Relaxed structures: Pnma SrZrO3(010) on P-4m2 Ga2AsP(100) [zincblende (110)]

2 cells of SrZrO3(010) on 3 of Ga2AsP(100), with [001] along [001]; the film is strained by +0.7% and −3.8% in the plane and +1.3% along its normal. The learned potential PET-MAD placed the film on the substrate, for up to three pairs of terminations. DFT then relaxed up to 6 Å on each side of the interface, with the rest of the substrate held and the rest of the film rigid, and the same atoms of each slab alone.

The interface (18 As, 36 Ga, 60 O, 18 P, 20 Sr and 20 Zr atoms), relaxed in r2SCAN+rVV10:
172
Lattice="0 5.5611 0 -11.7367 0 0 0 0 56" pbc="T T F"
As -7.824 0.17 6.555
As -3.912 0.17 6.555
As 0 0.17 6.555
Ga -9.781 4.547 7.291
Ga -5.869 4.547 7.291
Ga -1.956 4.547 7.291
Ga -11.73 1.435 8.677
Ga -7.818 1.435 8.677
Ga -3.906 1.435 8.677
P -9.775 2.784 8.824
P -5.863 2.784 8.824
P -1.951 2.784 8.824
As -11.733 0.038 10.717
As -7.821 0.038 10.717
As -3.908 0.038 10.717
Ga -9.776 4.15 10.775
Ga -5.864 4.15 10.775
Ga -1.952 4.15 10.775
Ga -7.824 1.439 12.702
Ga -3.912 1.439 12.702
Ga 0 1.439 12.702
P -9.781 2.781 12.702
P -5.868 2.781 12.702
P -1.956 2.781 12.702
As -7.824 0 14.658
As -3.912 0 14.658
As 0 0 14.658
Ga -9.781 4.122 14.658
Ga -5.868 4.122 14.658
Ga -1.956 4.122 14.658
Ga -7.824 1.439 16.614
Ga -3.912 1.439 16.614
Ga 0 1.439 16.614
P -9.781 2.781 16.614
P -5.868 2.781 16.614
P -1.956 2.781 16.614
As -7.824 0 18.57
As -3.912 0 18.57
As 0 0 18.57
Ga -9.781 4.122 18.57
Ga -5.868 4.122 18.57
Ga -1.956 4.122 18.57
Ga -7.824 1.439 20.527
Ga -3.912 1.439 20.527
Ga 0 1.439 20.527
P -9.781 2.781 20.527
P -5.868 2.781 20.527
P -1.956 2.781 20.527
As -7.824 0 22.483
As -3.912 0 22.483
As 0 0 22.483
Ga -9.781 4.122 22.483
Ga -5.868 4.122 22.483
Ga -1.956 4.122 22.483
Ga -11.735 1.441 24.421
P -9.783 2.781 24.433
P -5.873 2.775 24.415
P -1.953 2.778 24.424
Ga -7.828 1.425 24.471
Ga -3.913 1.435 24.457
Ga -5.869 4.13 26.348
Ga -9.741 4.108 26.399
Ga -2.004 4.101 26.385
As -0.005 5.531 26.387
As -3.916 5.557 26.422
As -7.822 0 26.46
Ga -0.013 1.83 27.877
P -5.848 2.84 28.254
Ga -7.779 1.494 28.405
Ga -3.932 1.457 28.369
P -9.728 2.909 28.443
P -2.019 2.918 28.429
O -4.259 0.6 30.065
O -7.464 0.698 30.127
O -10.309 0.47 30.782
O -1.486 0.719 30.78
Zr -5.761 2.017 30.819
Zr -2.756 4.749 30.847
Zr -8.779 4.713 30.855
Zr -11.621 1.995 30.958
O -4.259 3.285 31.249
O -7.19 3.416 31.254
O -1.275 3.509 31.418
O -10.105 3.291 31.481
O -5.898 1.493 32.81
O -0.021 1.611 32.949
Sr -8.566 2.026 32.901
Sr -2.672 2.026 32.859
Sr -5.662 4.623 32.908
Sr -11.486 4.749 32.901
O -8.648 5.147 32.868
O -3.094 5.164 32.852
O -4.109 3.09 34.64
O -9.96 3.118 34.679
O -7.033 3.57 34.665
O -1.172 3.634 34.664
Zr -2.894 4.749 34.944
Zr -5.812 1.942 34.963
Zr -11.694 1.988 34.974
Zr -8.742 4.746 34.958
O -10.45 0.331 35.254
O -4.608 0.303 35.293
O -7.514 0.819 35.293
O -1.679 0.839 35.252
Sr -8.981 1.913 37.024
Sr -3.112 1.913 37.024
O -11.572 2.341 37.025
O -5.704 2.341 37.025
O -8.62 4.366 37.026
O -2.752 4.366 37.026
Sr -6.044 4.804 37.025
Sr -0.176 4.804 37.025
O -10.473 0.316 38.788
O -4.605 0.316 38.788
O -7.54 0.838 38.798
O -1.672 0.838 38.798
Zr -11.686 1.968 39.102
Zr -5.817 1.968 39.102
Zr -8.753 4.749 39.102
Zr -2.885 4.749 39.102
O -9.966 3.098 39.407
O -4.098 3.098 39.407
O -7.033 3.619 39.417
O -1.165 3.619 39.417
O -5.93 1.595 41.179
O -0.061 1.595 41.179
Sr -8.523 2.021 41.178
Sr -2.655 2.021 41.178
Sr -11.461 4.692 41.179
Sr -5.593 4.692 41.179
O -8.886 5.13 41.179
O -3.018 5.13 41.179
O -7.031 3.619 42.943
O -1.163 3.619 42.943
O -9.963 3.096 42.953
O -4.095 3.096 42.953
Zr -11.687 1.968 43.255
Zr -5.818 1.968 43.255
Zr -8.752 4.747 43.256
Zr -2.884 4.747 43.256
O -10.471 0.317 43.571
O -4.603 0.317 43.571
O -7.538 0.837 43.562
O -1.67 0.837 43.562
Sr -8.99 1.922 45.31
Sr -3.121 1.922 45.31
O -11.562 2.329 45.319
O -5.694 2.329 45.319
O -8.623 4.388 45.319
O -2.754 4.388 45.319
Sr -6.055 4.796 45.314
Sr -0.187 4.796 45.314
O -10.543 0.251 47.151
O -4.674 0.251 47.151
O -7.608 0.903 47.15
O -1.739 0.903 47.15
Zr -11.673 1.976 47.434
Zr -5.804 1.976 47.434
Zr -8.739 4.74 47.434
Zr -2.871 4.74 47.434
O -9.904 3.031 47.673
O -4.035 3.031 47.673
O -6.97 3.686 47.679
O -1.102 3.686 47.679
Sr -8.474 1.914 49.346
Sr -2.605 1.914 49.346
Sr -11.409 4.804 49.352
Sr -5.54 4.804 49.352
O -5.988 1.651 49.464
O -0.12 1.651 49.464
O -8.924 5.066 49.462
O -3.056 5.066 49.462

The strained slab of Pnma SrZrO3(010) alone (60 O, 20 Sr and 20 Zr atoms), relaxed in r2SCAN+rVV10:
100
Lattice="0 5.5611 0 -11.7367 0 0 0 0 32" pbc="T T F"
O -10.42 0.355 6.543
O -4.55 0.356 6.544
O -7.485 0.798 6.545
O -1.617 0.798 6.545
Zr -11.644 1.892 6.881
Zr -5.776 1.892 6.881
Zr -8.71 4.823 6.881
Zr -2.842 4.823 6.881
O -10.08 3.214 7.133
O -4.212 3.213 7.133
O -7.146 3.501 7.133
O -1.277 3.501 7.133
Sr -8.544 2.065 8.77
Sr -2.676 2.065 8.77
Sr -11.479 4.651 8.768
Sr -5.61 4.651 8.768
O -5.898 1.568 8.855
O -0.03 1.568 8.855
O -8.836 5.147 8.856
O -2.967 5.146 8.856
O -9.959 3.102 10.609
O -4.09 3.102 10.609
O -7.025 3.614 10.602
O -1.156 3.614 10.602
Zr -11.685 1.968 10.939
Zr -5.816 1.969 10.939
Zr -8.749 4.748 10.94
Zr -2.88 4.748 10.94
O -10.452 0.327 11.261
O -4.584 0.326 11.261
O -7.52 0.83 11.258
O -1.651 0.83 11.258
Sr -8.974 1.915 12.995
Sr -3.106 1.915 12.995
O -11.566 2.343 12.996
O -5.697 2.343 12.996
O -8.614 4.368 12.996
O -2.746 4.368 12.996
Sr -6.038 4.806 12.996
Sr -0.169 4.806 12.996
O -10.467 0.318 14.759
O -4.599 0.318 14.759
O -7.534 0.84 14.769
O -1.665 0.84 14.769
Zr -11.679 1.97 15.072
Zr -5.811 1.97 15.072
Zr -8.747 4.751 15.072
Zr -2.879 4.751 15.072
O -9.96 3.1 15.377
O -4.091 3.1 15.377
O -7.027 3.621 15.388
O -1.159 3.621 15.388
O -5.923 1.598 17.15
O -0.055 1.598 17.15
Sr -8.517 2.023 17.149
Sr -2.648 2.023 17.149
Sr -11.454 4.694 17.149
Sr -5.586 4.694 17.149
O -8.88 5.132 17.15
O -3.011 5.132 17.15
O -9.957 3.099 18.924
O -4.089 3.099 18.924
O -7.025 3.621 18.913
O -1.157 3.621 18.913
Zr -11.68 1.97 19.226
Zr -5.812 1.97 19.226
Zr -8.746 4.749 19.227
Zr -2.877 4.749 19.227
O -10.465 0.319 19.542
O -4.596 0.319 19.542
O -7.532 0.839 19.532
O -1.663 0.839 19.532
Sr -8.983 1.924 21.28
Sr -3.115 1.924 21.28
O -11.556 2.331 21.289
O -5.687 2.331 21.289
O -8.616 4.39 21.289
O -2.748 4.39 21.289
Sr -6.049 4.798 21.284
Sr -0.18 4.798 21.284
O -10.536 0.253 23.121
O -4.668 0.253 23.121
O -7.601 0.905 23.121
O -1.733 0.905 23.121
Zr -11.666 1.978 23.405
Zr -5.798 1.978 23.405
Zr -8.733 4.742 23.405
Zr -2.865 4.742 23.405
O -9.897 3.033 23.644
O -4.029 3.033 23.644
O -6.964 3.688 23.65
O -1.095 3.688 23.65
Sr -8.467 1.916 25.317
Sr -2.599 1.916 25.317
Sr -11.402 4.806 25.322
Sr -5.534 4.806 25.322
O -5.982 1.653 25.434
O -0.114 1.653 25.434
O -8.918 5.068 25.433
O -3.05 5.068 25.433

The interface (18 As, 36 Ga, 60 O, 18 P, 20 Sr and 20 Zr atoms), relaxed in r2SCAN+rVV10:
172
Lattice="0 5.5611 0 -11.7367 0 0 0 0 56" pbc="T T F"
P -9.78 2.947 6.583
P -5.868 2.947 6.583
P -1.956 2.947 6.583
Ga -7.826 1.808 7.124
Ga -3.914 1.808 7.124
Ga -0.001 1.808 7.124
Ga -9.775 4.116 8.651
Ga -5.863 4.116 8.651
Ga -1.951 4.116 8.651
As -11.732 5.553 8.695
As -7.82 5.553 8.695
As -3.907 5.553 8.695
Ga -11.735 1.444 10.665
Ga -7.823 1.444 10.665
Ga -3.91 1.444 10.665
P -9.779 2.796 10.652
P -5.867 2.796 10.652
P -1.955 2.796 10.652
As -7.824 0 12.613
As -3.912 0 12.613
As 0 0 12.613
Ga -9.781 4.122 12.613
Ga -5.868 4.122 12.613
Ga -1.956 4.122 12.613
Ga -7.824 1.439 14.569
Ga -3.912 1.439 14.569
Ga 0 1.439 14.569
P -9.781 2.781 14.569
P -5.868 2.781 14.569
P -1.956 2.781 14.569
As -7.824 0 16.525
As -3.912 0 16.525
As 0 0 16.525
Ga -9.781 4.122 16.525
Ga -5.868 4.122 16.525
Ga -1.956 4.122 16.525
Ga -7.824 1.439 18.481
Ga -3.912 1.439 18.481
Ga 0 1.439 18.481
P -9.781 2.781 18.481
P -5.868 2.781 18.481
P -1.956 2.781 18.481
As -7.824 0 20.437
As -3.912 0 20.437
As 0 0 20.437
Ga -9.781 4.122 20.437
Ga -5.868 4.122 20.437
Ga -1.956 4.122 20.437
Ga -7.824 1.439 22.393
Ga -3.912 1.439 22.393
Ga 0 1.439 22.393
P -9.781 2.781 22.393
P -5.868 2.781 22.393
P -1.956 2.781 22.393
Ga -5.871 4.136 24.309
As -0.004 5.552 24.334
As -7.824 0.012 24.357
As -3.917 0.013 24.36
Ga -9.775 4.124 24.359
Ga -1.966 4.121 24.365
Ga -7.866 1.418 26.347
Ga -3.881 1.431 26.344
Ga -0.006 1.453 26.26
P -9.788 2.775 26.318
P -5.875 2.763 26.266
P -1.956 2.784 26.337
Ga -5.88 4.548 27.736
As -11.731 0.144 28.239
Ga -9.863 4.152 28.251
Ga -1.883 4.183 28.27
As -7.91 0.105 28.416
As -3.848 0.115 28.412
O -10.169 3.306 29.972
O -1.609 3.376 30.01
Zr -8.697 1.925 30.839
Zr -2.946 1.893 30.828
O -4.452 3.248 30.784
O -7.393 3.433 30.8
Zr -11.678 4.714 30.794
Zr -5.813 4.744 30.905
O -10.183 0.426 31.242
O -1.386 0.544 31.225
O -4.311 0.499 31.446
O -7.213 0.679 31.41
O -9.053 2.343 32.83
O -2.795 2.313 32.843
O -0.096 4.2 32.78
Sr -8.584 4.759 32.849
Sr -11.605 1.766 32.887
Sr -5.687 1.938 32.861
O -5.925 4.368 32.919
Sr -2.793 4.759 32.866
O -10.044 0.259 34.614
O -1.229 0.728 34.647
O -7.105 0.808 34.637
O -4.151 0.292 34.66
Zr -8.828 1.918 34.919
Zr -2.932 1.916 34.932
Zr -5.883 4.724 34.939
Zr -0.008 4.664 34.936
O -4.638 3.065 35.221
O -7.609 3.571 35.216
O -10.535 3.034 35.282
O -1.702 3.543 35.282
O -8.681 1.534 37
O -2.813 1.534 37
Sr -6.105 1.973 36.999
Sr -0.237 1.973 36.999
Sr -9.042 4.643 36.998
Sr -3.173 4.643 36.998
O -11.633 5.071 36.999
O -5.765 5.071 36.999
O -10.534 3.046 38.762
O -4.666 3.046 38.762
O -7.601 3.568 38.772
O -1.733 3.568 38.772
Zr -8.814 1.917 39.076
Zr -2.946 1.917 39.076
Zr -5.878 4.698 39.076
Zr -0.01 4.698 39.076
O -10.027 0.267 39.38
O -4.159 0.267 39.38
O -7.094 0.787 39.391
O -1.226 0.787 39.391
Sr -11.522 1.861 41.153
Sr -5.654 1.861 41.153
O -8.947 2.299 41.153
O -3.079 2.299 41.153
O -5.991 4.325 41.153
O -0.122 4.325 41.153
Sr -8.584 4.751 41.152
Sr -2.716 4.751 41.152
O -10.024 0.265 42.927
O -4.156 0.265 42.927
O -7.092 0.788 42.917
O -1.224 0.788 42.917
Zr -8.813 1.916 43.23
Zr -2.945 1.916 43.23
Zr -5.879 4.698 43.229
Zr -0.011 4.698 43.229
O -10.532 3.047 43.545
O -4.664 3.047 43.545
O -7.599 3.567 43.536
O -1.731 3.567 43.536
O -8.684 1.557 45.292
O -2.815 1.557 45.292
Sr -6.116 1.964 45.287
Sr -0.248 1.964 45.287
Sr -9.051 4.652 45.284
Sr -3.182 4.652 45.284
O -11.623 5.059 45.292
O -5.755 5.059 45.292
O -10.604 2.98 47.124
O -4.736 2.98 47.124
O -7.669 3.633 47.124
O -1.8 3.633 47.124
Zr -8.8 1.909 47.408
Zr -2.932 1.909 47.408
Zr -11.734 4.706 47.408
Zr -5.866 4.706 47.408
O -9.965 0.199 47.647
O -4.096 0.199 47.647
O -7.031 0.855 47.653
O -1.163 0.855 47.653
Sr -11.47 1.972 49.325
Sr -5.601 1.972 49.325
Sr -8.535 4.644 49.32
Sr -2.666 4.644 49.32
O -8.985 2.235 49.436
O -3.117 2.235 49.436
O -6.049 4.381 49.438
O -0.181 4.381 49.438

The interface (18 As, 36 Ga, 60 O, 18 P, 20 Sr and 20 Zr atoms), relaxed in r2SCAN+rVV10:
172
Lattice="0 5.5611 0 -11.7367 0 0 0 0 57.6" pbc="T T F"
As -7.824 0.17 7.152
As -3.912 0.17 7.152
As 0 0.17 7.152
Ga -9.781 4.547 7.888
Ga -5.869 4.547 7.888
Ga -1.956 4.547 7.888
Ga -11.73 1.435 9.274
Ga -7.818 1.435 9.274
Ga -3.906 1.435 9.274
P -9.775 2.784 9.421
P -5.863 2.784 9.421
P -1.951 2.784 9.421
As -11.733 0.038 11.314
As -7.821 0.038 11.314
As -3.908 0.038 11.314
Ga -9.776 4.15 11.372
Ga -5.864 4.15 11.372
Ga -1.952 4.15 11.372
Ga -7.824 1.439 13.299
Ga -3.912 1.439 13.299
Ga 0 1.439 13.299
P -9.781 2.781 13.299
P -5.868 2.781 13.299
P -1.956 2.781 13.299
As -7.824 0 15.255
As -3.912 0 15.255
As 0 0 15.255
Ga -9.781 4.122 15.255
Ga -5.868 4.122 15.255
Ga -1.956 4.122 15.255
Ga -7.824 1.439 17.211
Ga -3.912 1.439 17.211
Ga 0 1.439 17.211
P -9.781 2.781 17.211
P -5.868 2.781 17.211
P -1.956 2.781 17.211
As -7.824 0 19.168
As -3.912 0 19.168
As 0 0 19.168
Ga -9.781 4.122 19.168
Ga -5.868 4.122 19.168
Ga -1.956 4.122 19.168
Ga -7.824 1.439 21.124
Ga -3.912 1.439 21.124
Ga 0 1.439 21.124
P -9.781 2.781 21.124
P -5.868 2.781 21.124
P -1.956 2.781 21.124
As -7.824 0 23.08
As -3.912 0 23.08
As 0 0 23.08
Ga -9.781 4.122 23.08
Ga -5.868 4.122 23.08
Ga -1.956 4.122 23.08
Ga -11.73 1.454 25.018
Ga -3.949 1.468 24.996
P -9.769 2.785 25.034
P -5.911 2.788 25.038
P -1.967 2.774 25.003
Ga -7.837 1.388 25.121
Ga -1.981 4.143 26.927
As -3.977 5.502 26.905
Ga -9.732 4.114 27.001
Ga -5.98 4.1 27.022
As -11.733 5.525 26.962
As -7.851 0.061 27.221
Ga -3.951 1.771 28.383
Ga -0.035 1.791 28.491
P -2.016 2.92 28.945
P -9.836 2.939 29.017
P -5.857 2.885 29.038
Ga -7.857 1.615 29.286
O -7.854 1.24 31.117
Sr -7.179 4.482 31.557
O -1.724 1.419 31.705
Sr -4.22 1.793 31.701
Sr -1.536 4.564 31.658
O -10.874 4.911 31.716
O -4.633 4.982 31.652
Sr -10.384 1.703 31.753
O -5.853 2.846 33.219
O -8.747 3.383 33.18
O -2.896 3.415 33.431
O -11.637 2.8 33.548
Zr -10.512 4.519 33.629
Zr -4.618 4.557 33.607
Zr -1.658 1.738 33.702
Zr -7.569 1.778 33.68
O -6.446 0.059 33.823
O -9.29 0.652 33.898
O -3.449 0.652 34.009
O -0.505 0.062 34.103
O -7.433 2.122 35.677
Sr -7.784 4.618 35.742
Sr -10.758 1.693 35.762
Sr -4.81 1.722 35.77
O -1.619 2.151 35.799
O -10.281 4.155 35.77
O -4.594 4.183 35.751
Sr -1.97 4.586 35.774
O -6.352 0.108 37.51
O -0.484 0.108 37.51
O -9.287 0.63 37.52
O -3.419 0.63 37.52
Zr -7.564 1.76 37.823
Zr -1.696 1.76 37.823
Zr -10.5 4.541 37.823
Zr -4.632 4.541 37.823
O -11.713 2.89 38.128
O -5.844 2.89 38.128
O -8.78 3.411 38.139
O -2.912 3.411 38.139
O -7.677 1.387 39.901
O -1.808 1.387 39.901
Sr -10.27 1.813 39.9
Sr -4.402 1.813 39.9
Sr -7.339 4.484 39.9
Sr -1.471 4.484 39.9
O -10.633 4.922 39.901
O -4.765 4.922 39.901
O -11.71 2.889 41.675
O -5.842 2.889 41.675
O -8.778 3.411 41.664
O -2.91 3.411 41.664
Zr -7.565 1.76 41.977
Zr -1.697 1.76 41.977
Zr -10.499 4.539 41.977
Zr -4.63 4.539 41.977
O -6.35 0.109 42.293
O -0.481 0.109 42.293
O -9.285 0.629 42.283
O -3.417 0.629 42.283
Sr -10.727 1.705 44.053
Sr -4.859 1.705 44.053
O -7.451 2.133 44.054
O -1.582 2.133 44.054
O -10.367 4.158 44.055
O -4.499 4.158 44.055
Sr -7.791 4.596 44.054
Sr -1.923 4.596 44.054
O -6.352 0.108 45.818
O -0.484 0.108 45.818
O -9.287 0.63 45.828
O -3.419 0.63 45.828
Zr -7.572 1.762 46.119
Zr -1.703 1.762 46.119
Zr -10.505 4.537 46.118
Zr -4.637 4.537 46.118
O -11.709 2.885 46.439
O -5.84 2.885 46.439
O -8.774 3.414 46.447
O -2.906 3.414 46.447
O -7.656 1.375 48.197
O -1.788 1.375 48.197
O -10.598 4.922 48.198
O -4.73 4.922 48.198
Sr -10.296 1.85 48.28
Sr -4.428 1.85 48.28
Sr -7.363 4.451 48.282
Sr -1.494 4.451 48.282
O -5.955 2.99 49.935
O -0.086 2.99 49.935
O -8.89 3.304 49.931
O -3.022 3.304 49.931
Zr -7.534 1.685 50.176
Zr -1.665 1.685 50.176
Zr -10.469 4.612 50.176
Zr -4.6 4.612 50.176
O -6.322 0.131 50.487
O -0.454 0.131 50.487
O -9.255 0.602 50.488
O -3.386 0.602 50.488

The strained slab of Pnma SrZrO3(010) alone (60 O, 20 Sr and 20 Zr atoms), relaxed in r2SCAN+rVV10:
100
Lattice="0 5.5611 0 -11.7367 0 0 0 0 32" pbc="T T F"
O -7.777 1.451 6.562
O -1.904 1.454 6.562
O -10.713 4.847 6.562
O -4.838 4.85 6.562
Sr -10.274 1.703 6.687
Sr -4.401 1.705 6.689
Sr -7.334 4.597 6.687
Sr -1.472 4.598 6.687
O -11.688 2.817 8.361
O -5.823 2.821 8.356
O -8.755 3.484 8.355
O -2.888 3.482 8.356
Zr -7.598 1.772 8.592
Zr -1.727 1.772 8.595
Zr -10.531 4.529 8.593
Zr -4.661 4.53 8.594
O -6.463 0.047 8.87
O -0.597 0.044 8.871
O -9.399 0.695 8.87
O -3.529 0.695 8.87
Sr -10.781 1.71 10.716
Sr -4.915 1.709 10.715
O -7.5 2.119 10.698
O -1.629 2.12 10.699
O -10.427 4.182 10.699
O -4.56 4.181 10.699
Sr -7.849 4.591 10.713
Sr -1.98 4.591 10.714
O -6.399 0.108 12.458
O -0.531 0.108 12.458
O -9.335 0.63 12.468
O -3.466 0.63 12.468
Zr -7.612 1.76 12.772
Zr -1.743 1.76 12.772
Zr -10.548 4.541 12.772
Zr -4.679 4.541 12.772
O -5.892 2.89 13.076
O -0.024 2.89 13.076
O -8.828 3.411 13.087
O -2.959 3.411 13.087
O -7.724 1.387 14.849
O -1.856 1.387 14.849
Sr -10.318 1.813 14.848
Sr -4.449 1.813 14.848
Sr -7.387 4.484 14.849
Sr -1.518 4.484 14.849
O -10.68 4.922 14.849
O -4.812 4.922 14.849
O -5.889 2.889 16.623
O -0.021 2.889 16.623
O -8.826 3.411 16.613
O -2.957 3.411 16.613
Zr -7.612 1.76 16.925
Zr -1.744 1.76 16.925
Zr -10.546 4.539 16.926
Zr -4.678 4.539 16.926
O -6.397 0.109 17.241
O -0.529 0.109 17.241
O -9.332 0.629 17.232
O -3.464 0.629 17.232
Sr -10.775 1.705 19.002
Sr -4.907 1.705 19.002
O -7.498 2.133 19.003
O -1.63 2.133 19.003
O -10.415 4.158 19.003
O -4.546 4.158 19.003
Sr -7.838 4.596 19.003
Sr -1.97 4.596 19.003
O -6.399 0.108 20.766
O -0.531 0.108 20.766
O -9.335 0.63 20.776
O -3.466 0.63 20.776
Zr -7.619 1.762 21.067
Zr -1.751 1.762 21.067
Zr -10.553 4.537 21.066
Zr -4.684 4.537 21.066
O -5.888 2.885 21.387
O -0.019 2.885 21.387
O -8.822 3.414 21.395
O -2.953 3.414 21.395
O -7.704 1.375 23.145
O -1.835 1.375 23.145
O -10.646 4.922 23.146
O -4.777 4.922 23.146
Sr -10.344 1.85 23.228
Sr -4.475 1.85 23.228
Sr -7.41 4.451 23.231
Sr -1.542 4.451 23.231
O -6.002 2.99 24.883
O -0.134 2.99 24.883
O -8.938 3.304 24.88
O -3.069 3.304 24.88
Zr -7.581 1.685 25.124
Zr -1.713 1.685 25.124
Zr -10.516 4.612 25.125
Zr -4.648 4.612 25.125
O -6.37 0.131 25.435
O -0.501 0.131 25.435
O -9.302 0.602 25.436
O -3.434 0.602 25.436
